Relaxed structures from a DFT study of tBuCOOH adsorbed on amorphous SiO2 with 4.1 Si-CH3 per nm²

They can include metastable forms and reference structures, such as a clean host or a free molecule. Learned potentials proposed many of the starting structures, and made any amorphous part.

A slab (C11H34O56Si29), relaxed in r2SCAN+rVV10 with the first 34 atoms held:
130
Lattice="12.0481 0 0 -0.1842 12.0409 0 0 0 32" pbc="T T F"
H 6.495 8.504 5
H 1.397 2.37 5.221
H 5.891 4.253 5.189
H 11.44 11.547 5.236
O 0.269 11.591 5.618
O 0.771 2.226 5.933
O 8.161 3.645 6.092
H 10.633 4.226 6.212
Si 6.606 3.958 6.436
Si 6.571 8.685 6.449
Si 0.771 0.764 6.654
O 7.192 10.182 6.744
H 2.94 4.14 6.884
Si 9.444 3.98 7.027
O 5.941 2.668 7.147
O 7.549 7.546 7.092
O 5.076 8.57 7.086
O 2.237 0.405 7.21
O 6.488 5.182 7.481
O 9.145 0.083 7.704
O 11.695 0.874 7.784
O 9.067 5.368 7.81
O 3.884 10.753 7.875
O 9.703 2.679 7.951
Si 7.654 6.183 7.968
Si 7.948 10.878 8
Si 3.326 0.06 8.346
Si 10.2 1.178 8.301
Si 4.285 9.267 8.312
O 8.806 9.659 8.647
O 2.967 8.441 8.835
O 6.863 11.426 9.101
O 5.329 9.28 9.562
O 2.308 11.819 9.685
Si 2.997 4.304 8.335
O 2.99 5.898 8.478
O 4.469 1.164 8.658
Si 5.358 2.517 8.667
O 4.367 3.744 8.985
O 1.779 3.629 9.171
O 7.326 6.455 9.526
Si 2.852 7.03 9.592
O 6.512 2.619 9.819
O 10.333 1.085 9.901
Si 9.218 9.481 10.205
O 1.426 6.819 10.339
O 10.696 10.045 10.442
O 11.709 3.268 10.585
O 4.148 7.028 10.581
Si 1.28 3.338 10.687
O 9.039 7.969 10.717
Si 7.103 11.454 10.711
O 9.016 3.139 10.824
Si 10.439 2.33 10.936
Si 4.98 8.398 10.915
Si 7.572 2.403 11.031
Si 7.699 7.083 10.964
Si 2.026 0.321 11.13
O 7.927 0.835 11.065
O 8.198 10.351 11.095
O 1.977 1.955 11.215
O 0.337 11.86 11.348
O 6.421 7.961 11.513
O 1.656 4.594 11.681
Si 11.458 10.613 11.745
O 5.879 11.224 11.741
Si 1.171 6.154 11.803
O 3.964 9.248 11.846
O 8.041 5.981 12.072
O 0.346 9.364 12.178
O 2.79 11.664 12.249
O 10.735 1.765 12.407
O 11.722 6.217 12.427
O 7.056 2.711 12.544
O 1.952 7.197 12.804
Si 3.384 10.308 12.93
O 10.429 11.189 12.876
H 10.39 4.318 13.165
H 8.909 3.458 13.308
Si 1.171 8.552 13.306
Si 5.999 11.182 13.402
Si 10.331 0.652 13.515
Si 8.567 5.854 13.622
H 7.133 9.064 13.632
H 8.324 10.351 13.748
C 9.476 4.254 13.757
O 6.222 0.656 13.941
O 8.768 0.96 13.857
Si 7.358 1.798 13.902
O 9.732 6.979 13.943
O 2.267 9.582 13.864
O 4.568 10.653 13.944
Si 11.314 6.638 13.992
C 7.313 10.065 14.026
O 0.046 8.058 14.369
H 6.321 5.446 14.539
H 6.756 7.152 14.624
H 0.374 0.745 14.775
H 9.746 3.985 14.776
H 0.019 4.395 14.765
C 7.137 6.137 14.755
C 11.362 0.833 15.022
H 7.243 10.022 15.115
C -0.077 5.393 15.189
H 11.032 9.089 15.436
H 11.202 1.803 15.497
C 7.134 2.738 15.466
H 6.111 3.118 15.508
H 0.915 5.728 15.501
H 7.815 3.563 15.64
H 11.119 0.049 15.741
H 7.43 6.025 15.8
H 11.35 5.352 16.083
O 10.466 9.588 16.064
H 7.246 2.022 16.284
H 8.408 11.042 16.828
O 10.202 7.519 16.876
C 9.956 8.704 16.931
H 7.206 8.726 17.018
C 8.85 10.821 17.801
H 9.79 11.369 17.873
C 7.722 8.578 17.968
C 9.063 9.322 18
H 7.877 7.509 18.111
H 8.178 11.197 18.576
H 7.078 8.951 18.767
C 9.753 9.067 19.348
H 10.722 9.569 19.396
H 9.908 8 19.503
H 9.129 9.455 20.155

A slab (C11H34O56Si29), relaxed in r2SCAN+rVV10 with the first 34 atoms held:
130
Lattice="12.0481 0 0 -0.1842 12.0409 0 0 0 32" pbc="T T F"
H 6.495 8.504 5
H 1.397 2.37 5.221
H 5.891 4.253 5.189
H 11.44 11.547 5.236
O 0.269 11.591 5.618
O 0.771 2.226 5.933
O 8.161 3.645 6.092
H 10.633 4.226 6.212
Si 6.606 3.958 6.436
Si 6.571 8.685 6.449
Si 0.771 0.764 6.654
O 7.192 10.182 6.744
H 2.94 4.14 6.884
Si 9.444 3.98 7.027
O 5.941 2.668 7.147
O 7.549 7.546 7.092
O 5.076 8.57 7.086
O 2.237 0.405 7.21
O 6.488 5.182 7.481
O 9.145 0.083 7.704
O 11.695 0.874 7.784
O 9.067 5.368 7.81
O 3.884 10.753 7.875
O 9.703 2.679 7.951
Si 7.654 6.183 7.968
Si 7.948 10.878 8
Si 3.326 0.06 8.346
Si 10.2 1.178 8.301
Si 4.285 9.267 8.312
O 8.806 9.659 8.647
O 2.967 8.441 8.835
O 6.863 11.426 9.101
O 5.329 9.28 9.562
O 2.308 11.819 9.685
Si 3.004 4.314 8.334
O 3.017 5.908 8.467
O 4.469 1.164 8.659
Si 5.358 2.517 8.665
O 4.365 3.74 8.988
O 1.779 3.663 9.182
O 7.332 6.458 9.527
Si 2.863 7.028 9.592
O 6.517 2.627 9.808
O 10.342 1.09 9.9
Si 9.225 9.486 10.203
O 1.439 6.779 10.337
O 10.707 10.048 10.428
O 11.713 3.277 10.59
O 4.153 7.034 10.587
Si 1.282 3.343 10.689
O 9.047 7.975 10.717
Si 7.11 11.46 10.711
O 9.023 3.148 10.813
Si 10.442 2.336 10.933
Si 4.988 8.403 10.921
O 7.933 0.845 11.049
Si 7.577 2.412 11.018
Si 7.707 7.088 10.965
Si 2.03 0.323 11.131
O 8.208 10.359 11.093
O 1.986 1.962 11.212
O 0.34 11.869 11.35
O 6.431 7.968 11.513
O 1.668 4.577 11.724
Si 11.467 10.613 11.735
O 5.891 11.235 11.748
Si 1.183 6.155 11.817
O 3.978 9.258 11.852
O 8.061 5.988 12.069
O 0.359 9.369 12.167
O 2.798 11.672 12.248
O 10.734 1.768 12.404
O 11.729 6.204 12.438
O 7.057 2.725 12.526
O 1.96 7.21 12.797
Si 3.388 10.316 12.934
O 10.422 11.186 12.852
H 10.401 4.334 13.142
H 8.939 3.441 13.297
Si 1.169 8.562 13.315
Si 5.996 11.207 13.41
Si 10.309 0.641 13.49
H 2.41 3.527 13.527
Si 8.563 5.84 13.625
C 9.493 4.249 13.74
H 7.079 9.082 13.735
H 8.309 10.333 13.698
O 8.744 0.944 13.816
O 6.197 0.69 13.933
Si 7.353 1.815 13.884
O 2.27 9.593 13.864
Si 11.319 6.665 13.992
O 9.727 6.963 13.984
O 4.566 10.674 13.95
C 7.31 10.1 14.052
O 2.263 3.038 14.356
O 0.05 8.065 14.364
H 6.275 5.471 14.472
C 7.119 6.108 14.738
H 6.785 7.145 14.658
H 0.327 0.83 14.775
H 9.779 3.982 14.755
H -0.063 4.419 14.881
C 11.31 0.82 15.017
O 4.033 4.274 14.954
H 7.3 10.127 15.145
C 3.2 3.446 15.239
C 11.962 5.449 15.231
C 7.167 2.767 15.44
H 6.238 3.339 15.395
H 11.069 1.756 15.524
H 0.938 5.741 15.476
H 2.679 0.785 15.669
H 7.976 3.447 15.686
H 10.941 12.039 15.711
H 7.369 5.926 15.785
H 4.397 1.118 15.891
H 7.075 2.038 16.248
H 11.384 5.485 16.158
C 3.408 1.245 16.336
H 0.926 2.47 16.439
C 3.086 2.729 16.577
C 1.663 2.874 17.129
H 5.103 3.22 17.233
H 3.387 0.712 17.289
H 1.421 3.921 17.324
C 4.074 3.338 17.567
H 3.887 4.404 17.703
H 1.589 2.328 18.072
H 3.967 2.84 18.533

A slab (C11H34O56Si29), relaxed in r2SCAN+rVV10 with the first 34 atoms held:
130
Lattice="12.0481 0 0 -0.1842 12.0409 0 0 0 32" pbc="T T F"
H 6.495 8.504 5
H 1.397 2.37 5.221
H 5.891 4.253 5.189
H 11.44 11.547 5.236
O 0.269 11.591 5.618
O 0.771 2.226 5.933
O 8.161 3.645 6.092
H 10.633 4.226 6.212
Si 6.606 3.958 6.436
Si 6.571 8.685 6.449
Si 0.771 0.764 6.654
O 7.192 10.182 6.744
H 2.94 4.14 6.884
Si 9.444 3.98 7.027
O 5.941 2.668 7.147
O 7.549 7.546 7.092
O 5.076 8.57 7.086
O 2.237 0.405 7.21
O 6.488 5.182 7.481
O 9.145 0.083 7.704
O 11.695 0.874 7.784
O 9.067 5.368 7.81
O 3.884 10.753 7.875
O 9.703 2.679 7.951
Si 7.654 6.183 7.968
Si 7.948 10.878 8
Si 3.326 0.06 8.346
Si 10.2 1.178 8.301
Si 4.285 9.267 8.312
O 8.806 9.659 8.647
O 2.967 8.441 8.835
O 6.863 11.426 9.101
O 5.329 9.28 9.562
O 2.308 11.819 9.685
Si 3.005 4.314 8.333
O 3.018 5.908 8.467
O 4.469 1.164 8.659
Si 5.358 2.516 8.665
O 4.365 3.74 8.988
O 1.78 3.662 9.181
O 7.332 6.458 9.527
Si 2.864 7.028 9.592
O 6.518 2.626 9.807
O 10.342 1.089 9.9
Si 9.226 9.486 10.203
O 1.44 6.777 10.337
O 10.708 10.046 10.428
O 11.714 3.277 10.589
O 4.154 7.034 10.587
Si 1.282 3.343 10.688
O 9.047 7.975 10.716
Si 7.11 11.46 10.711
O 9.024 3.147 10.812
Si 10.443 2.335 10.933
Si 4.988 8.403 10.921
O 7.934 0.845 11.049
Si 7.578 2.412 11.018
Si 7.708 7.088 10.965
Si 2.03 0.323 11.131
O 8.209 10.36 11.092
O 1.986 1.962 11.212
O 0.34 11.869 11.349
O 6.432 7.968 11.513
O 1.669 4.576 11.724
Si 11.468 10.611 11.734
O 5.891 11.235 11.748
Si 1.185 6.153 11.818
O 3.979 9.258 11.853
O 8.063 5.988 12.069
O 0.361 9.369 12.167
O 2.797 11.672 12.248
O 10.736 1.768 12.403
O 11.732 6.203 12.439
O 7.06 2.726 12.526
O 1.962 7.21 12.796
Si 3.388 10.316 12.934
O 10.422 11.184 12.851
H 10.405 4.335 13.14
H 8.944 3.439 13.297
Si 1.171 8.562 13.315
Si 5.997 11.207 13.41
Si 10.312 0.64 13.489
H 2.399 3.492 13.515
Si 8.566 5.84 13.625
C 9.497 4.249 13.738
H 7.078 9.082 13.735
H 8.31 10.332 13.699
O 8.747 0.945 13.817
O 6.201 0.691 13.932
Si 7.356 1.815 13.883
O 2.271 9.592 13.865
Si 11.321 6.664 13.993
O 9.729 6.961 13.985
O 4.566 10.677 13.95
C 7.31 10.1 14.052
O 2.262 3.015 14.352
O 0.052 8.064 14.364
H 6.276 5.473 14.47
C 7.122 6.107 14.739
H 6.79 7.145 14.66
H 0.332 0.802 14.772
H 9.784 3.982 14.753
O 4.032 4.267 14.908
H -0.06 4.418 14.884
C 11.315 0.815 15.014
H 7.299 10.126 15.145
C 3.207 3.44 15.217
C -0.083 5.448 15.233
C 7.171 2.769 15.438
H 6.245 3.345 15.388
H 11.092 1.761 15.512
H 0.942 5.742 15.477
H 11.115 0.003 15.716
H 2.797 0.772 15.681
H 7.982 3.445 15.686
H 7.372 5.922 15.785
H 4.498 1.179 15.906
H 7.071 2.041 16.248
H 11.389 5.487 16.16
C 3.503 1.27 16.346
H 0.974 2.372 16.439
C 3.117 2.743 16.567
C 1.69 2.83 17.117
H 5.11 3.335 17.213
H 3.499 0.749 17.305
H 1.395 3.868 17.285
C 4.078 3.408 17.547
H 3.841 4.466 17.67
H 1.643 2.305 18.073
H 3.994 2.919 18.52

A slab (C11H34O56Si29), relaxed in r2SCAN+rVV10 with the first 34 atoms held:
130
Lattice="12.0481 0 0 -0.1842 12.0409 0 0 0 32" pbc="T T F"
H 6.495 8.504 5
H 1.397 2.37 5.221
H 5.891 4.253 5.189
H 11.44 11.547 5.236
O 0.269 11.591 5.618
O 0.771 2.226 5.933
O 8.161 3.645 6.092
H 10.633 4.226 6.212
Si 6.606 3.958 6.436
Si 6.571 8.685 6.449
Si 0.771 0.764 6.654
O 7.192 10.182 6.744
H 2.94 4.14 6.884
Si 9.444 3.98 7.027
O 5.941 2.668 7.147
O 7.549 7.546 7.092
O 5.076 8.57 7.086
O 2.237 0.405 7.21
O 6.488 5.182 7.481
O 9.145 0.083 7.704
O 11.695 0.874 7.784
O 9.067 5.368 7.81
O 3.884 10.753 7.875
O 9.703 2.679 7.951
Si 7.654 6.183 7.968
Si 7.948 10.878 8
Si 3.326 0.06 8.346
Si 10.2 1.178 8.301
Si 4.285 9.267 8.312
O 8.806 9.659 8.647
O 2.967 8.441 8.835
O 6.863 11.426 9.101
O 5.329 9.28 9.562
O 2.308 11.819 9.685
Si 2.999 4.303 8.334
O 2.996 5.897 8.473
O 4.469 1.164 8.658
Si 5.357 2.517 8.665
O 4.367 3.743 8.986
O 1.78 3.624 9.167
O 7.332 6.45 9.53
Si 2.853 7.027 9.587
O 6.515 2.62 9.811
O 10.335 1.087 9.901
Si 9.219 9.485 10.206
O 1.422 6.811 10.323
O 10.697 10.044 10.453
O 11.71 3.273 10.581
O 4.147 7.027 10.578
Si 1.281 3.335 10.684
O 9.04 7.974 10.717
Si 7.101 11.457 10.711
O 9.016 3.144 10.818
Si 10.44 2.336 10.931
Si 4.979 8.397 10.915
Si 7.572 2.407 11.024
Si 7.701 7.088 10.965
Si 2.022 0.313 11.132
O 7.925 0.84 11.066
O 8.195 10.353 11.094
O 1.968 1.948 11.213
O 0.338 11.844 11.363
O 6.421 7.96 11.513
O 1.666 4.592 11.673
O 5.875 11.23 11.738
Si 1.178 6.153 11.791
O 3.969 9.247 11.848
Si 11.447 10.607 11.767
O 8.058 6.003 12.088
O 0.306 9.352 12.233
O 2.79 11.658 12.249
O 10.732 1.777 12.406
O 11.728 6.201 12.42
O 7.048 2.728 12.532
O 1.961 7.201 12.779
Si 3.38 10.303 12.933
O 10.404 11.204 12.875
H 10.384 4.314 13.16
H 8.891 3.476 13.296
Si 1.167 8.535 13.334
Si 5.987 11.199 13.4
Si 10.312 0.666 13.51
Si 8.58 5.862 13.635
H 7.107 9.089 13.669
H 8.31 10.371 13.709
C 9.472 4.255 13.755
O 6.2 0.679 13.925
O 8.751 0.983 13.851
Si 7.338 1.818 13.893
O 2.269 9.573 13.867
O 4.563 10.66 13.945
Si 11.361 6.6 13.999
O 9.768 6.975 13.976
C 7.309 10.099 14.03
O 0.098 7.987 14.413
H 6.337 5.5 14.572
H 0.031 4.321 14.696
H 6.804 7.195 14.662
H 0.343 0.695 14.806
H 9.739 3.972 14.77
C 7.17 6.173 14.782
C 11.331 0.848 15.025
H 7.28 10.089 15.122
C -0.046 5.306 15.153
H 9.508 8.39 15.22
H 11.213 1.84 15.466
C 7.107 2.763 15.452
H 6.09 3.159 15.479
H 0.955 5.618 15.459
H 7.798 3.578 15.637
H 11.036 0.108 15.771
H 7.473 6.047 15.823
O 9.669 9.04 15.936
H 11.393 5.243 16.055
H 7.195 2.046 16.273
H -0.097 10.316 16.65
O 10.182 7.149 17.023
C 10.145 8.36 16.99
H 0.684 8.948 17.446
H 9.596 11.044 17.404
C -0.007 9.779 17.595
C 10.672 9.274 18.084
H 0.419 10.453 18.341
C 9.724 10.454 18.31
H 8.739 10.11 18.633
H 10.129 11.101 19.091
H 11.509 7.625 19.219
C 10.845 8.475 19.372
H 9.888 8.091 19.729
H 11.27 9.117 20.146
